Relaxed structures from a DFT study of the asymmetric 48.2° grain boundary (5 -7 1)/(-1 -1 1) (Σ15) in L12 Ni3Si

They can include metastable forms and reference structures, such as a clean host or a free molecule. Learned potentials proposed many of the starting structures, and made any amorphous part.

A form of the boundary (228 Ni and 76 Si atoms), relaxed in r2SCAN:
304
Lattice="8.4853 0 0.0085 4.2427 12.2475 0.0064 0.4437 0.2913 30.8202" pbc="T T T"
Ni 0 0 0
Ni 3.529 4.159 0.419
Si 7.774 4.165 0.404
Ni 5.657 10.288 0.403
Ni 9.906 10.288 0.384
Si 4.942 2.199 0.8
Ni 9.182 2.204 0.8
Ni 7.079 8.334 0.777
Ni 11.32 8.322 0.779
Si 2.121 0.243 1.205
Ni 6.37 0.247 1.204
Ni 4.238 6.364 1.208
Ni 8.484 6.38 1.203
Ni 5.66 4.422 1.608
Ni 9.888 4.41 1.615
Ni 7.783 10.542 1.591
Si 12.029 10.538 1.608
Ni 2.802 2.434 2.017
Ni 7.057 2.451 1.991
Ni 4.962 8.558 1.999
Si 9.202 8.581 2.001
Ni 4.252 0.492 2.411
Ni 8.492 0.502 2.419
Si 6.364 6.617 2.395
Ni 10.597 6.622 2.398
Si 3.52 4.652 2.81
Ni 7.777 4.665 2.811
Ni 5.663 10.772 2.795
Ni 9.906 10.773 2.779
Ni 4.924 2.719 3.177
Si 9.173 2.673 3.195
Ni 7.092 8.821 3.165
Ni 11.335 8.82 3.161
Ni 2.132 0.706 3.64
Si 6.384 0.722 3.646
Ni 4.213 6.849 3.623
Ni 8.486 6.86 3.633
Ni 5.635 4.914 4.009
Ni 9.915 4.919 4.009
Si 7.809 11.021 4.002
Ni 12.022 11.025 3.992
Ni 2.79 2.926 4.417
Ni 7.036 2.935 4.366
Si 4.963 9.081 4.406
Ni 9.227 9.055 4.38
Ni 4.271 1.034 4.8
Ni 6.362 7.147 4.775
Si 10.595 7.132 4.821
Ni 8.494 0.955 4.861
Si 7.745 5.138 5.182
Ni 5.634 11.226 5.195
Ni 9.921 11.273 5.174
Ni 3.523 5.091 5.267
Ni 9.108 3.184 5.534
Ni 7.17 9.31 5.549
Ni 11.321 9.297 5.536
Si 4.935 3.13 5.569
Ni 6.403 1.276 6.03
Ni 4.216 7.344 6.01
Si 2.106 1.18 6.051
Ni 8.512 7.375 6.061
Ni 7.815 11.592 6.328
Ni 9.866 5.386 6.418
Ni 5.641 5.478 6.38
Ni 11.935 11.485 6.673
Ni 2.646 3.307 6.835
Ni 6.976 3.439 6.806
Ni 5.089 9.467 6.82
Si 6.401 7.572 7.132
Ni 9.311 9.662 7.202
Ni 4.201 1.502 7.329
Ni 8.535 1.536 7.328
Ni 10.61 7.493 7.296
Si 9.824 11.983 7.42
Ni 7.679 5.643 7.539
Si 3.453 5.621 7.562
Ni 5.672 11.793 7.556
Si 11.585 9.48 7.732
Si 7.086 10.019 7.681
Si 9.069 3.728 7.771
Ni 4.78 3.802 7.773
Ni 4.404 7.615 8.51
Ni 8.563 7.651 8.673
Ni 6.588 1.43 9.037
Ni 2.365 1.369 9.116
Ni 2.555 3.91 9.229
Ni 6.711 3.957 9.31
Ni 6.442 8.648 9.347
Ni 4.522 10.108 9.332
Ni 10.84 11.162 9.284
Ni 4.502 0.138 9.444
Si 8.667 0.231 9.359
Si 4.458 2.504 9.497
Ni 8.867 5.166 9.483
Ni 2.403 6.357 9.485
Si 6.765 6.369 9.495
Ni 10.621 8.704 9.529
Si 8.748 9.99 9.525
Ni 8.76 2.579 9.59
Ni 4.693 5.378 9.572
Ni 6.706 11.128 9.586
Ni 1.602 0.247 11.321
Ni 5.883 2.584 11.289
Ni 3.788 8.721 11.334
Ni 8.035 8.707 11.272
Si 5.893 0.144 11.357
Ni 7.902 1.341 11.41
Ni 3.709 1.393 11.382
Si 1.694 2.635 11.378
Ni 3.809 3.847 11.376
Ni 10.17 4.987 11.433
Ni 8.055 6.294 11.441
Ni 5.855 7.395 11.362
Si 5.869 9.89 11.404
Ni 12.264 11.182 11.369
Ni 7.99 3.818 11.483
Si 5.919 4.974 11.515
Ni 3.714 6.287 11.518
Si 10.159 7.459 11.467
Ni 10.152 9.994 11.469
Ni 8.03 11.21 11.518
Si 3.06 0.156 13.419
Ni 0.926 1.388 13.374
Ni 5.205 1.354 13.355
Ni 3.076 2.612 13.393
Si 7.317 2.588 13.421
Ni 5.214 3.792 13.419
Si 3.081 5.039 13.44
Ni 7.324 5.065 13.445
Ni 5.183 6.263 13.432
Ni 9.462 6.251 13.423
Ni 3.07 7.546 13.439
Si 7.284 7.491 13.379
Ni 5.188 8.717 13.372
Ni 9.396 8.691 13.373
Ni 7.309 9.901 13.386
Si 11.57 9.943 13.383
Ni 5.228 11.184 13.353
Ni 11.561 12.359 13.432
Ni 9.433 3.814 13.451
Ni 9.444 11.15 13.47
Si 0.237 0.148 15.41
Ni 4.48 0.148 15.41
Ni 2.348 1.362 15.365
Ni 6.589 1.383 15.412
Si 4.481 2.587 15.406
Ni 8.724 2.572 15.444
Ni 2.385 3.796 15.424
Ni 6.613 3.825 15.427
Ni 4.488 5.039 15.426
Si 8.727 5.037 15.42
Ni 2.359 6.272 15.41
Ni 6.601 6.272 15.41
Si 4.476 7.507 15.399
Ni 8.715 7.505 15.394
Ni 6.589 8.72 15.393
Ni 10.817 8.748 15.396
Ni 4.479 9.972 15.376
Si 8.722 9.957 15.413
Ni 6.614 11.161 15.407
Ni 10.855 11.182 15.455
Ni 3.759 1.394 17.35
Ni 1.642 0.185 17.388
Si 1.633 2.601 17.437
Ni 5.893 2.643 17.433
Ni 8.015 3.827 17.448
Ni 3.807 3.853 17.447
Ni 10.133 4.998 17.38
Si 5.919 5.053 17.441
Ni 3.741 6.293 17.397
Ni 8.02 6.281 17.387
Ni 5.879 7.479 17.375
Si 10.122 7.505 17.38
Ni 3.769 8.73 17.369
Ni 7.989 8.752 17.401
Ni 10.126 9.932 17.427
Si 5.886 9.956 17.399
Ni 12.276 11.157 17.446
Si 10.143 12.388 17.401
Ni 7.975 1.36 17.467
Ni 7.998 11.19 17.465
Ni 5.173 1.334 19.302
Ni 9.489 6.257 19.302
Si 7.283 7.57 19.305
Ni 5.213 8.726 19.337
Ni 3.051 2.55 19.351
Si 7.334 2.654 19.416
Si 3.043 5.085 19.353
Ni 5.148 6.25 19.378
Ni 3.033 7.557 19.387
Ni 9.394 8.697 19.444
Si 11.509 9.909 19.441
Ni 5.301 11.203 19.41
Ni 9.494 11.151 19.438
Ni 0.939 1.362 19.45
Ni 5.168 3.837 19.548
Ni 9.415 3.824 19.486
Ni 7.348 5.149 19.457
Ni 7.319 9.96 19.53
Ni 11.601 12.297 19.499
Si 7.31 12.4 19.462
Ni 6.496 1.416 21.233
Ni 8.51 7.166 21.248
Ni 4.442 9.965 21.229
Si 4.455 2.554 21.295
Ni 2.582 3.84 21.29
Si 6.437 6.176 21.325
Ni 10.799 6.188 21.335
Ni 4.335 7.378 21.337
Si 8.744 10.04 21.323
Ni 8.7 12.406 21.376
Ni 2.363 1.382 21.536
Ni 8.681 2.436 21.488
Ni 6.761 3.896 21.473
Ni 6.491 8.587 21.509
Si 4.535 12.314 21.46
Ni 10.647 8.634 21.591
Ni 10.837 11.175 21.704
Ni 6.614 11.114 21.782
Ni 4.64 4.893 22.147
Ni 8.799 4.929 22.309
Ni 8.423 8.742 23.046
Si 4.133 8.816 23.048
Si 6.117 2.525 23.139
Si 1.618 3.064 23.088
Ni 7.531 0.751 23.264
Ni 5.524 6.901 23.281
Si 9.75 6.924 23.257
Si 3.379 0.562 23.4
Ni 2.592 5.051 23.524
Ni 4.667 11.008 23.492
Ni 9.001 11.042 23.491
Ni 3.892 2.883 23.617
Si 6.802 4.972 23.688
Ni 8.114 3.077 23.999
Ni 6.226 9.105 24.014
Ni 10.556 9.237 23.984
Ni 1.267 1.059 24.146
Ni 7.562 7.066 24.439
Ni 3.337 7.159 24.402
Ni 5.388 0.952 24.492
Ni 4.69 5.169 24.758
Ni 8.986 5.2 24.81
Ni 6.799 11.268 24.789
Si 11.096 11.364 24.768
Ni 1.881 3.248 25.284
Ni 6.033 3.234 25.271
Ni 4.095 9.36 25.285
Si 8.268 9.414 25.251
Ni 3.281 1.271 25.646
Ni 7.569 1.318 25.625
Si 5.457 7.406 25.637
Ni 9.68 7.454 25.553
Si 2.608 5.412 25.998
Ni 6.84 5.397 26.045
Ni 8.931 11.51 26.02
Ni 4.709 11.589 25.959
Ni 3.976 3.489 26.44
Si 8.24 3.463 26.413
Ni 10.412 9.618 26.403
Ni 6.167 9.609 26.454
Ni 1.181 1.519 26.828
Si 5.394 1.523 26.818
Ni 3.287 7.625 26.811
Ni 7.567 7.63 26.81
Ni 4.717 5.685 27.187
Ni 8.99 5.695 27.197
Si 6.819 11.822 27.173
Ni 11.07 11.838 27.179
Ni 8.279 9.825 27.643
Si 4.03 9.871 27.625
Ni 1.868 3.724 27.658
Ni 6.11 3.723 27.655
Ni 3.297 1.771 28.041
Ni 7.54 1.772 28.025
Ni 5.426 7.879 28.009
Si 9.683 7.892 28.009
Ni 2.606 5.923 28.421
Si 6.838 5.927 28.424
Ni 4.71 12.042 28.4
Ni 8.95 12.052 28.408
Si 4 3.964 28.818
Ni 8.24 3.986 28.821
Ni 6.145 10.093 28.829
Ni 10.401 10.11 28.802
Si 1.174 2.006 29.211
Ni 5.419 2.002 29.229
Ni 3.314 8.134 29.205
Ni 7.543 8.122 29.211
Ni 4.718 6.164 29.617
Ni 8.965 6.18 29.612
Ni 6.833 12.297 29.615
Si 11.081 12.302 29.615
Ni 1.882 4.222 30.041
Ni 6.123 4.21 30.043
Ni 4.02 10.341 30.02
Si 8.26 10.345 30.019
Ni 3.297 2.256 30.436
Ni 7.545 2.256 30.417
Si 5.428 8.379 30.416
Ni 9.674 8.385 30.4
Ni 4.686 0.291 30.82
Si 2.565 6.415 30.82
Ni 6.808 6.415 30.82

A form of the boundary (228 Ni and 76 Si atoms), relaxed in r2SCAN:
304
Lattice="8.4853 0 -0.0007 4.2427 12.2475 -0.0006 0.31 0.5039 30.861" pbc="T T T"
Ni 0 0 0
Ni 4.243 0 0
Si 2.121 6.124 0
Ni 6.364 6.124 0
Ni 3.536 4.16 0.432
Si 7.78 4.169 0.407
Ni 5.645 10.291 0.415
Ni 9.905 10.291 0.384
Ni 7.064 8.334 0.749
Si 4.946 2.199 0.797
Ni 9.187 2.203 0.799
Ni 11.322 8.329 0.782
Si 2.121 0.241 1.21
Ni 6.371 0.245 1.198
Ni 4.233 6.365 1.213
Ni 8.472 6.381 1.204
Ni 5.662 4.438 1.643
Ni 9.894 4.418 1.605
Ni 7.781 10.542 1.59
Si 12.025 10.539 1.616
Si 9.198 8.57 1.943
Ni 2.806 2.444 2.025
Ni 7.056 2.455 1.974
Ni 4.959 8.547 2.006
Ni 4.25 0.497 2.401
Ni 8.493 0.498 2.415
Si 6.356 6.612 2.417
Ni 10.585 6.635 2.395
Si 3.534 4.651 2.831
Ni 7.793 4.659 2.817
Ni 5.663 10.761 2.81
Ni 9.901 10.785 2.789
Ni 7.101 8.793 3.125
Ni 4.926 2.713 3.185
Si 9.185 2.673 3.177
Ni 11.34 8.822 3.169
Ni 2.128 0.709 3.63
Si 6.388 0.731 3.624
Ni 4.188 6.821 3.645
Ni 8.474 6.828 3.647
Ni 9.968 4.916 3.992
Si 7.786 11.035 3.997
Ni 12.022 11.038 4.002
Ni 5.667 4.915 4.077
Ni 7.051 2.923 4.343
Ni 9.22 9.026 4.309
Ni 2.81 2.907 4.446
Si 4.938 9.083 4.411
Ni 4.264 0.982 4.8
Si 10.602 7.118 4.825
Ni 6.312 7.17 4.782
Ni 8.502 0.962 4.854
Si 7.748 5.128 5.205
Ni 5.627 11.25 5.219
Ni 9.933 11.263 5.21
Ni 3.594 5.056 5.337
Si 4.952 3.093 5.531
Ni 9.117 3.197 5.495
Ni 7.088 9.339 5.457
Ni 11.323 9.313 5.561
Ni 6.417 1.279 6.006
Si 2.114 1.154 6.074
Ni 4.177 7.361 6.06
Ni 8.387 7.356 6.061
Ni 9.906 5.432 6.369
Ni 7.836 11.547 6.382
Ni 5.741 5.622 6.521
Si 9.168 9.46 6.538
Ni 11.967 11.496 6.713
Ni 6.98 3.465 6.773
Ni 2.605 3.306 6.875
Ni 5.117 9.483 6.866
Ni 4.195 1.521 7.294
Ni 8.57 1.513 7.325
Ni 10.47 7.645 7.321
Si 6.416 7.642 7.418
Si 9.862 12.058 7.459
Ni 7.833 5.627 7.622
Si 3.396 5.694 7.567
Ni 5.726 11.725 7.578
Si 9.056 3.703 7.708
Ni 4.765 3.85 7.658
Si 11.594 9.524 7.772
Ni 7.361 9.76 7.79
Ni 4.306 7.621 8.602
Ni 8.488 7.68 8.942
Ni 2.296 1.43 9.045
Ni 6.528 1.457 9.129
Si 0.156 0.253 9.347
Ni 2.3 3.934 9.301
Ni 6.621 3.948 9.26
Ni 10.796 11.211 9.319
Ni 4.415 0.17 9.402
Si 4.359 2.613 9.444
Ni 6.445 6.383 9.449
Ni 10.639 6.381 9.432
Ni 4.46 10.155 9.395
Ni 4.386 5.206 9.541
Ni 8.67 2.623 9.576
Si 8.626 5.226 9.649
Ni 6.326 8.729 9.58
Ni 10.64 8.775 9.6
Si 8.7 10.053 9.571
Ni 6.63 11.176 9.615
Ni 1.531 0.344 11.319
Si 5.812 0.262 11.333
Ni 3.635 1.492 11.339
Ni 5.776 2.722 11.272
Ni 7.813 1.46 11.436
Si 1.589 2.716 11.403
Ni 3.667 3.927 11.426
Ni 10.059 5.113 11.436
Si 5.81 5.164 11.42
Ni 7.978 6.45 11.421
Ni 7.982 8.835 11.364
Ni 3.749 8.851 11.433
Ni 12.193 11.305 11.403
Ni 7.877 3.939 11.455
Ni 3.657 6.405 11.455
Ni 5.815 7.549 11.532
Si 10.091 7.582 11.499
Si 5.807 10.027 11.49
Ni 10.095 10.105 11.506
Ni 7.967 11.326 11.549
Ni 5.119 1.452 13.335
Si 2.981 0.262 13.437
Ni 0.848 1.48 13.375
Ni 2.991 2.688 13.409
Si 7.217 2.688 13.419
Ni 5.126 3.903 13.392
Ni 9.338 3.915 13.431
Si 2.993 5.152 13.426
Ni 7.219 5.186 13.419
Ni 9.36 6.363 13.44
Ni 2.984 7.629 13.449
Ni 9.336 8.812 13.43
Ni 7.235 10.014 13.442
Si 11.493 10.05 13.434
Ni 5.147 11.29 13.402
Ni 11.476 12.463 13.45
Ni 5.067 6.354 13.467
Si 7.215 7.607 13.451
Ni 5.102 8.823 13.478
Ni 9.365 11.257 13.501
Ni 4.396 0.252 15.431
Si 8.639 0.252 15.43
Ni 2.257 1.462 15.383
Ni 6.491 1.487 15.412
Si 4.388 2.693 15.395
Ni 8.628 2.667 15.416
Ni 2.272 3.906 15.422
Ni 6.518 3.927 15.397
Ni 4.39 5.129 15.432
Si 8.635 5.146 15.414
Ni 6.518 6.375 15.431
Ni 10.76 6.375 15.43
Si 4.4 7.605 15.447
Ni 8.645 7.622 15.429
Ni 10.763 8.845 15.439
Ni 4.407 10.084 15.445
Ni 6.544 11.264 15.449
Ni 6.518 8.824 15.464
Si 8.647 10.058 15.466
Ni 10.778 11.289 15.479
Ni 1.559 0.288 17.412
Ni 3.67 1.494 17.36
Si 1.543 2.701 17.427
Ni 5.801 2.737 17.419
Ni 3.699 3.938 17.432
Ni 7.933 3.927 17.383
Si 5.82 5.144 17.411
Ni 10.051 5.122 17.413
Ni 3.676 6.387 17.421
Ni 7.969 6.397 17.394
Ni 5.816 7.565 17.442
Si 10.042 7.599 17.435
Ni 3.697 8.836 17.43
Si 5.818 10.063 17.442
Si 10.054 12.489 17.424
Ni 7.888 1.461 17.459
Ni 7.909 8.848 17.469
Ni 10.045 10.062 17.452
Ni 7.916 11.299 17.526
Ni 12.187 11.271 17.486
Ni 5.069 1.425 19.313
Ni 7.221 5.202 19.329
Ni 2.94 2.646 19.355
Si 7.228 2.724 19.371
Ni 9.287 3.9 19.428
Si 2.944 5.168 19.362
Ni 5.057 6.301 19.44
Ni 9.378 6.346 19.406
Ni 2.976 7.638 19.425
Si 7.225 7.586 19.441
Ni 5.158 8.812 19.406
Ni 9.368 8.824 19.435
Ni 5.222 11.291 19.425
Ni 0.842 1.446 19.458
Ni 5.053 3.916 19.497
Si 11.446 10.035 19.458
Ni 9.401 11.259 19.522
Ni 11.505 12.407 19.542
Si 7.223 12.489 19.528
Ni 7.26 10.029 19.589
Ni 6.405 1.575 21.246
Si 4.409 7.525 21.212
Si 4.335 2.698 21.29
Ni 2.395 3.976 21.261
Ni 6.709 4.022 21.281
Ni 8.649 7.545 21.32
Ni 4.366 10.128 21.285
Ni 2.396 6.37 21.429
Ni 6.59 6.368 21.412
Si 8.676 10.137 21.417
Ni 2.24 1.54 21.542
Ni 8.575 2.596 21.466
Si 12.879 12.498 21.514
Ni 8.62 12.581 21.459
Ni 6.414 8.802 21.601
Ni 10.735 8.817 21.56
Ni 6.507 11.294 21.732
Ni 10.739 11.321 21.816
Ni 4.548 5.071 21.919
Ni 8.73 5.13 22.259
Ni 5.674 2.991 23.071
Si 1.442 3.227 23.089
Ni 5.202 7.124 23.24
Ni 8.27 8.9 23.203
Si 3.979 9.048 23.153
Ni 7.309 1.026 23.283
Si 9.64 7.057 23.294
Si 3.173 0.692 23.402
Si 6.619 5.108 23.443
Ni 2.565 5.106 23.54
Ni 4.465 11.237 23.536
Ni 8.84 11.229 23.567
Ni 7.918 3.268 23.995
Ni 10.43 9.445 23.986
Ni 1.068 1.255 24.148
Ni 6.056 9.286 24.088
Si 3.867 3.291 24.323
Ni 7.295 7.129 24.34
Ni 5.199 1.204 24.479
Ni 3.13 7.319 24.492
Ni 4.648 5.395 24.8
Ni 8.858 5.39 24.801
Si 10.922 11.597 24.787
Ni 6.618 11.472 24.855
Ni 1.712 3.438 25.3
Si 8.083 9.658 25.33
Ni 5.947 3.412 25.404
Ni 3.918 9.554 25.367
Ni 9.441 7.695 25.524
Ni 7.408 1.5 25.642
Ni 3.102 1.488 25.651
Si 5.288 7.623 25.656
Si 2.433 5.633 26.037
Ni 4.534 11.788 26.007
Ni 6.724 5.581 26.079
Ni 8.771 11.769 26.061
Si 8.097 3.668 26.45
Ni 10.226 9.844 26.415
Ni 5.985 9.828 26.518
Ni 3.815 3.725 26.553
Ni 7.369 7.836 26.784
Ni 1.013 1.713 26.859
Si 5.249 1.715 26.864
Ni 3.067 7.835 26.869
Ni 4.561 5.922 27.214
Ni 8.847 5.93 27.216
Si 6.647 12.02 27.237
Ni 10.907 12.042 27.231
Ni 1.695 3.929 27.692
Ni 5.934 3.958 27.736
Ni 8.109 10.038 27.676
Si 3.85 10.078 27.684
Ni 5.242 8.092 28.044
Si 9.501 8.1 28.03
Ni 3.135 1.966 28.072
Ni 7.373 1.99 28.051
Si 6.679 6.139 28.444
Ni 4.542 12.253 28.446
Ni 2.45 6.116 28.466
Ni 8.785 12.254 28.46
Ni 10.229 10.306 28.837
Si 3.837 4.181 28.918
Ni 8.076 4.204 28.855
Ni 5.979 10.296 28.887
Si 1.01 2.212 29.245
Ni 7.374 8.313 29.218
Ni 5.255 2.209 29.271
Ni 3.141 8.333 29.256
Ni 8.802 6.386 29.648
Ni 4.563 6.37 29.657
Ni 6.664 12.505 29.663
Si 10.914 12.51 29.651
Ni 1.714 4.422 30.079
Ni 5.971 4.417 30.112
Ni 3.848 10.548 30.062
Si 8.089 10.552 30.064
Ni 7.39 2.46 30.446
Ni 9.499 8.591 30.43
Ni 3.131 2.46 30.477
Si 5.255 8.582 30.454
